Relaxed structures: R-3 ZnGeO3(0001) on P63/mmc MoS2(0001)

3 cells of ZnGeO3(0001) on 7 of MoS2(0001), with [01-10] along [5-4-10]; the film is strained by −2.3% and −2.3% in the plane and +1.8% along its normal. The learned potential PET-MAD placed the film on the substrate, for up to three pairs of terminations. DFT then relaxed up to 6 Å on each side of the interface, with the rest of the substrate held and the rest of the film rigid, and the same atoms of each slab alone.

The interface (24 Ge, 28 Mo, 72 O, 56 S and 24 Zn atoms), relaxed in r2SCAN+rVV10:
204
Lattice="-1.5874 8.2483 0 -6.3495 -5.4989 0 0 0 56" pbc="T T F"
S -6.351 -1.832 7.414
S -3.176 -1.832 7.414
S -4.763 0.918 7.414
S -1.589 0.918 7.414
S -6.351 3.667 7.414
S -3.176 3.667 7.414
S -1.589 6.417 7.414
Mo -6.352 -3.666 8.97
Mo -4.764 -0.916 8.97
Mo -1.59 -0.916 8.97
Mo -6.352 1.833 8.97
Mo -3.177 1.833 8.97
Mo -4.764 4.583 8.97
Mo -1.59 4.583 8.97
S -6.352 -1.831 10.525
S -3.177 -1.831 10.525
S -4.764 0.918 10.525
S -1.589 0.918 10.525
S -6.352 3.668 10.525
S -3.177 3.668 10.525
S -1.589 6.417 10.525
S -6.349 -3.666 13.575
S -4.762 -0.916 13.575
S -1.587 -0.916 13.575
S -6.349 1.833 13.575
S -3.175 1.833 13.575
S -4.762 4.582 13.575
S -1.587 4.582 13.575
Mo -6.349 -1.833 15.131
Mo -3.175 -1.833 15.131
Mo -4.762 0.916 15.131
Mo -1.587 0.916 15.131
Mo -6.349 3.666 15.131
Mo -3.175 3.666 15.131
Mo -1.587 6.415 15.131
S -6.349 -3.666 16.687
S -4.762 -0.916 16.687
S -1.587 -0.916 16.687
S -6.349 1.833 16.687
S -3.175 1.833 16.687
S -4.762 4.582 16.687
S -1.587 4.582 16.687
S -6.349 -1.833 19.776
S -3.175 -1.833 19.776
S -4.762 0.916 19.776
S -1.587 0.916 19.776
S -6.349 3.666 19.776
S -3.175 3.666 19.776
S -1.587 6.415 19.776
Mo -6.349 -3.666 21.332
Mo -4.762 -0.916 21.332
Mo -1.587 -0.916 21.332
Mo -6.349 1.833 21.332
Mo -3.175 1.833 21.332
Mo -4.762 4.582 21.332
Mo -1.587 4.582 21.332
S -6.349 -1.833 22.888
S -3.175 -1.833 22.888
S -4.762 0.916 22.888
S -1.587 0.916 22.888
S -6.349 3.666 22.888
S -3.175 3.666 22.888
S -1.587 6.415 22.888
S -6.338 -3.669 25.994
S -4.757 -0.918 25.983
S -1.583 -0.922 25.973
S -6.344 1.843 25.979
S -3.166 1.834 25.968
S -4.758 4.582 25.992
S -1.572 4.58 25.976
Mo -6.345 -1.83 27.544
Mo -3.165 -1.828 27.537
Mo -4.753 0.922 27.525
Mo -1.591 0.908 27.529
Mo -3.157 3.662 27.531
Mo -1.58 6.412 27.531
Mo -6.341 3.66 27.552
S -6.361 -3.677 29.091
S -4.755 -0.902 29.093
S -1.582 -0.924 29.086
S -6.34 1.826 29.086
S -3.17 1.835 29.089
S -4.733 4.591 29.092
S -1.575 4.582 29.091
Zn -5.401 0.261 31.622
Zn -0.628 1.214 31.573
Zn -3.843 4.847 31.571
O -3.437 -2.025 32.042
O -5.992 -1.461 32.034
O -3.622 0.641 32.036
O -1.856 2.551 32.036
O -4.393 3.12 32.045
O -5.197 -3.946 32.051
O -1.197 -0.502 32.073
O -6.611 1.612 32.076
O -2.072 5.234 32.064
Ge -2.757 -0.638 33.033
Ge -5.932 3.02 33.046
Ge -1.183 3.942 33.029
Ge -4.877 -2.477 33.179
Ge -3.289 2.106 33.176
Ge -1.706 6.694 33.198
O -6.454 -2.617 34.181
O -4.219 -1.037 34.179
O -7.147 -0.109 34.193
O -2.386 0.817 34.189
O -4.86 1.964 34.193
O -7.379 2.625 34.208
O -2.624 3.537 34.187
O -5.55 4.483 34.192
O -3.282 6.557 34.2
Zn -0.647 1.194 35.045
Zn -3.815 4.855 35.047
Zn -5.408 0.275 35.051
Zn -2.76 -0.642 35.898
Zn -5.936 3.026 35.901
Zn -1.173 3.94 35.896
O -5.561 -3.916 36.736
O -3.288 -2.346 36.736
O -5.784 -1.16 36.737
O -1.021 -0.243 36.737
O -3.973 0.666 36.736
O -6.462 1.32 36.736
O -1.7 2.236 36.736
O -4.196 3.423 36.737
O -2.386 5.249 36.736
Ge -4.877 -2.474 37.667
Ge -3.29 2.109 37.667
Ge -1.702 6.691 37.667
Ge -5.406 0.276 37.948
Ge -0.644 1.192 37.948
Ge -3.819 4.858 37.948
O -6.31 -2.866 38.879
O -4.501 -1.038 38.879
O -6.997 0.15 38.88
O -2.235 1.066 38.88
O -4.722 1.716 38.879
O -7.676 2.628 38.879
O -2.913 3.545 38.879
O -5.409 4.732 38.88
O -3.135 6.298 38.879
Zn -2.761 -0.641 39.721
Zn -5.935 3.025 39.721
Zn -1.173 3.942 39.721
Zn -4.877 -2.474 40.575
Zn -3.289 2.108 40.575
Zn -1.702 6.69 40.575
O -5.404 -4.179 41.416
O -3.138 -2.076 41.417
O -6.09 -1.167 41.417
O -1.327 -0.25 41.417
O -3.817 0.403 41.416
O -6.313 1.59 41.417
O -1.551 2.506 41.417
O -4.502 3.416 41.417
O -2.229 4.986 41.416
Ge -5.406 0.276 42.348
Ge -0.644 1.192 42.348
Ge -3.819 4.858 42.348
Ge -2.761 -0.641 42.629
Ge -5.935 3.025 42.629
Ge -1.173 3.942 42.629
O -6.617 -2.871 43.56
O -4.351 -0.767 43.561
O -6.839 -0.117 43.559
O -2.077 0.8 43.559
O -5.03 1.712 43.56
O -7.526 2.899 43.561
O -2.764 3.815 43.561
O -5.252 4.465 43.559
O -3.442 6.294 43.56
Zn -4.877 -2.473 44.414
Zn -3.289 2.109 44.414
Zn -1.702 6.692 44.414
Zn -5.404 0.277 45.232
Zn -0.642 1.193 45.232
Zn -3.816 4.859 45.232
O -5.263 -3.928 46.113
O -3.419 -2.082 46.114
O -5.943 -1.408 46.112
O -1.181 -0.491 46.112
O -3.676 0.655 46.113
O -6.594 1.584 46.114
O -1.832 2.501 46.114
O -4.356 3.175 46.112
O -2.088 5.237 46.113
Ge -2.758 -0.639 47.12
Ge -5.933 3.027 47.12
Ge -1.171 3.943 47.12
Ge -4.876 -2.472 47.274
Ge -3.288 2.11 47.274
Ge -1.701 6.692 47.274
O -6.418 -2.57 48.259
O -4.19 -1.086 48.257
O -7.194 -0.094 48.259
O -2.432 0.823 48.259
O -4.831 2.013 48.259
O -7.365 2.58 48.257
O -2.603 3.497 48.257
O -5.606 4.489 48.259
O -3.244 6.595 48.259
Zn -5.404 0.279 48.594
Zn -0.642 1.195 48.594
Zn -3.816 4.861 48.594

The strained slab of R-3 ZnGeO3(0001) alone (24 Ge, 72 O and 24 Zn atoms), relaxed in r2SCAN+rVV10:
120
Lattice="-1.5874 8.2483 0 -6.3495 -5.4989 0 0 0 30.24" pbc="T T F"
Zn -5.402 0.275 6.673
Zn -0.641 1.192 6.673
Zn -3.815 4.857 6.673
O -5.203 -3.937 7.01
O -3.444 -2.028 7.009
O -5.977 -1.459 7.01
O -1.215 -0.542 7.01
O -3.615 0.645 7.009
O -6.619 1.638 7.009
O -1.858 2.555 7.008
O -4.39 3.123 7.011
O -2.028 5.227 7.009
Ge -2.758 -0.642 7.995
Ge -5.933 3.024 7.994
Ge -1.171 3.94 7.994
Ge -4.874 -2.475 8.148
Ge -3.287 2.107 8.148
Ge -1.7 6.689 8.147
O -6.454 -2.624 9.155
O -4.213 -1.033 9.155
O -7.132 -0.102 9.155
O -2.37 0.815 9.155
O -4.867 1.958 9.154
O -7.388 2.632 9.155
O -2.626 3.549 9.155
O -5.544 4.481 9.154
O -3.279 6.54 9.154
Zn -5.404 0.274 10.037
Zn -0.642 1.19 10.037
Zn -3.817 4.856 10.037
Zn -2.759 -0.642 10.853
Zn -5.934 3.024 10.853
Zn -1.172 3.94 10.853
O -5.559 -3.917 11.708
O -3.287 -2.347 11.708
O -5.783 -1.16 11.709
O -1.02 -0.244 11.709
O -3.972 0.666 11.708
O -6.461 1.319 11.708
O -1.699 2.236 11.708
O -4.195 3.422 11.709
O -2.385 5.248 11.708
Ge -4.876 -2.474 12.639
Ge -3.289 2.108 12.639
Ge -1.702 6.691 12.639
Ge -5.405 0.275 12.921
Ge -0.643 1.192 12.921
Ge -3.818 4.857 12.921
O -6.309 -2.867 13.851
O -4.5 -1.038 13.852
O -6.996 0.149 13.852
O -2.233 1.065 13.852
O -4.721 1.716 13.851
O -7.675 2.628 13.852
O -2.912 3.544 13.852
O -5.408 4.731 13.852
O -3.134 6.298 13.851
Zn -2.76 -0.641 14.693
Zn -5.934 3.025 14.693
Zn -1.172 3.941 14.693
Zn -4.876 -2.475 15.547
Zn -3.288 2.107 15.547
Zn -1.701 6.69 15.547
O -5.403 -4.18 16.389
O -3.137 -2.077 16.39
O -6.089 -1.167 16.389
O -1.326 -0.251 16.389
O -3.816 0.403 16.389
O -6.312 1.589 16.39
O -1.55 2.506 16.39
O -4.501 3.415 16.389
O -2.228 4.985 16.389
Ge -5.405 0.275 17.32
Ge -0.643 1.192 17.32
Ge -3.818 4.858 17.32
Ge -2.76 -0.641 17.601
Ge -5.934 3.025 17.601
Ge -1.172 3.941 17.601
O -6.616 -2.871 18.532
O -4.35 -0.767 18.533
O -6.838 -0.117 18.532
O -2.076 0.799 18.532
O -5.029 1.711 18.532
O -7.525 2.898 18.533
O -2.763 3.815 18.533
O -5.251 4.465 18.532
O -3.442 6.294 18.532
Zn -4.876 -2.474 19.386
Zn -3.288 2.109 19.386
Zn -1.701 6.691 19.386
Zn -5.403 0.276 20.204
Zn -0.641 1.193 20.204
Zn -3.815 4.859 20.204
O -5.262 -3.928 21.085
O -3.418 -2.082 21.087
O -5.942 -1.408 21.085
O -1.18 -0.492 21.085
O -3.675 0.654 21.085
O -6.593 1.584 21.087
O -1.831 2.5 21.087
O -4.355 3.174 21.085
O -2.087 5.236 21.085
Ge -2.757 -0.64 22.093
Ge -5.932 3.026 22.093
Ge -1.17 3.943 22.093
Ge -4.875 -2.473 22.246
Ge -3.287 2.11 22.246
Ge -1.7 6.692 22.246
O -6.418 -2.57 23.231
O -4.189 -1.086 23.229
O -7.193 -0.094 23.232
O -2.431 0.822 23.232
O -4.83 2.012 23.231
O -7.364 2.58 23.229
O -2.602 3.496 23.229
O -5.605 4.488 23.232
O -3.243 6.595 23.231
Zn -5.403 0.278 23.567
Zn -0.641 1.195 23.567
Zn -3.815 4.861 23.567
